Relaxed structures: P63/mmc Hf(0001) on P63/mmc Mg(0001)

7 cells of Hf(0001) on 7 of Mg(0001), with [5-1-40] along [5-4-10]; the film is strained by −1.3% and −1.3% in the plane and +0.5% along its normal. The learned potential PET-MAD placed the film on the substrate, for up to three pairs of terminations. DFT then relaxed up to 6 Å on each side of the interface, with the rest of the substrate held and the rest of the film rigid, and the same atoms of each slab alone.

The interface (Hf35Mg35), relaxed in r2SCAN+rVV10:
70
Lattice="-1.5709 8.1625 0 -6.2835 -5.4417 0 0 0 38.4" pbc="T T F"
Mg -6.283 -1.814 7.649
Mg -3.142 -1.814 7.649
Mg -4.713 0.907 7.649
Mg -1.571 0.907 7.649
Mg -6.283 3.628 7.649
Mg -3.142 3.628 7.649
Mg -1.571 6.349 7.649
Mg -6.282 -3.629 10.265
Mg -4.711 -0.908 10.265
Mg -1.57 -0.908 10.265
Mg -6.282 1.813 10.265
Mg -3.14 1.813 10.265
Mg -4.711 4.534 10.265
Mg -1.57 4.534 10.265
Mg -6.284 -1.814 12.862
Mg -3.142 -1.814 12.862
Mg -4.713 0.907 12.862
Mg -1.571 0.907 12.862
Mg -6.284 3.628 12.862
Mg -3.142 3.628 12.862
Mg -1.571 6.349 12.862
Mg -6.345 -3.585 15.411
Mg -4.733 -0.93 15.436
Mg -1.544 -0.891 15.408
Mg -6.289 1.828 15.447
Mg -3.174 1.762 15.409
Mg -4.722 4.546 15.405
Mg -1.608 4.545 15.445
Mg -2.916 -1.816 17.975
Mg -4.794 0.866 18.049
Mg -1.567 0.886 18.039
Mg -3.212 3.415 17.954
Mg -6.395 3.828 17.954
Mg -1.527 6.307 18.049
Mg -6.285 -1.765 18.053
Hf -3.978 -1.999 20.728
Hf -1.012 -0.809 20.708
Hf -6.359 -0.038 20.723
Hf -3.398 1.146 20.711
Hf -0.514 2.257 20.707
Hf -5.863 3 20.731
Hf -2.97 4.309 20.748
Hf -6.144 -4.853 23.157
Hf -5.722 -1.74 23.186
Hf -2.794 -0.575 23.161
Hf -5.23 1.362 23.182
Hf -2.334 2.545 23.16
Hf -4.811 4.488 23.166
Hf -1.88 5.671 23.194
Hf -3.903 -1.988 25.742
Hf -0.986 -0.822 25.742
Hf -6.372 -0.045 25.742
Hf -3.454 1.121 25.742
Hf -0.537 2.287 25.742
Hf -5.923 3.065 25.742
Hf -3.006 4.231 25.742
Hf -6.149 -4.843 28.31
Hf -5.7 -1.733 28.31
Hf -2.783 -0.567 28.31
Hf -5.251 1.376 28.31
Hf -2.334 2.542 28.31
Hf -4.803 4.486 28.31
Hf -1.885 5.652 28.31
Hf -3.904 -1.994 30.751
Hf -0.987 -0.828 30.751
Hf -6.373 -0.05 30.751
Hf -3.455 1.116 30.751
Hf -0.538 2.282 30.751
Hf -5.924 3.059 30.751
Hf -3.006 4.225 30.751

The strained slab of P63/mmc Hf(0001) alone (Hf35), relaxed in r2SCAN+rVV10:
35
Lattice="-1.5709 8.1625 0 -6.2835 -5.4417 0 0 0 23.04" pbc="T T F"
Hf -3.882 -1.952 6.545
Hf -0.965 -0.786 6.546
Hf -6.351 -0.009 6.545
Hf -3.434 1.157 6.545
Hf -0.516 2.323 6.545
Hf -5.902 3.101 6.545
Hf -2.985 4.267 6.545
Hf -6.152 -4.817 8.929
Hf -5.703 -1.708 8.929
Hf -2.786 -0.542 8.929
Hf -5.254 1.402 8.929
Hf -2.337 2.568 8.929
Hf -4.805 4.512 8.929
Hf -1.887 5.677 8.929
Hf -3.894 -1.987 11.52
Hf -0.977 -0.821 11.52
Hf -6.363 -0.044 11.52
Hf -3.445 1.123 11.52
Hf -0.528 2.289 11.52
Hf -5.914 3.066 11.52
Hf -2.997 4.232 11.52
Hf -6.14 -4.841 14.089
Hf -5.691 -1.732 14.089
Hf -2.774 -0.566 14.089
Hf -5.242 1.378 14.089
Hf -2.325 2.544 14.089
Hf -4.794 4.487 14.089
Hf -1.876 5.653 14.089
Hf -3.895 -1.992 16.529
Hf -0.978 -0.826 16.529
Hf -6.364 -0.049 16.529
Hf -3.446 1.117 16.529
Hf -0.529 2.283 16.529
Hf -5.915 3.06 16.529
Hf -2.998 4.227 16.529
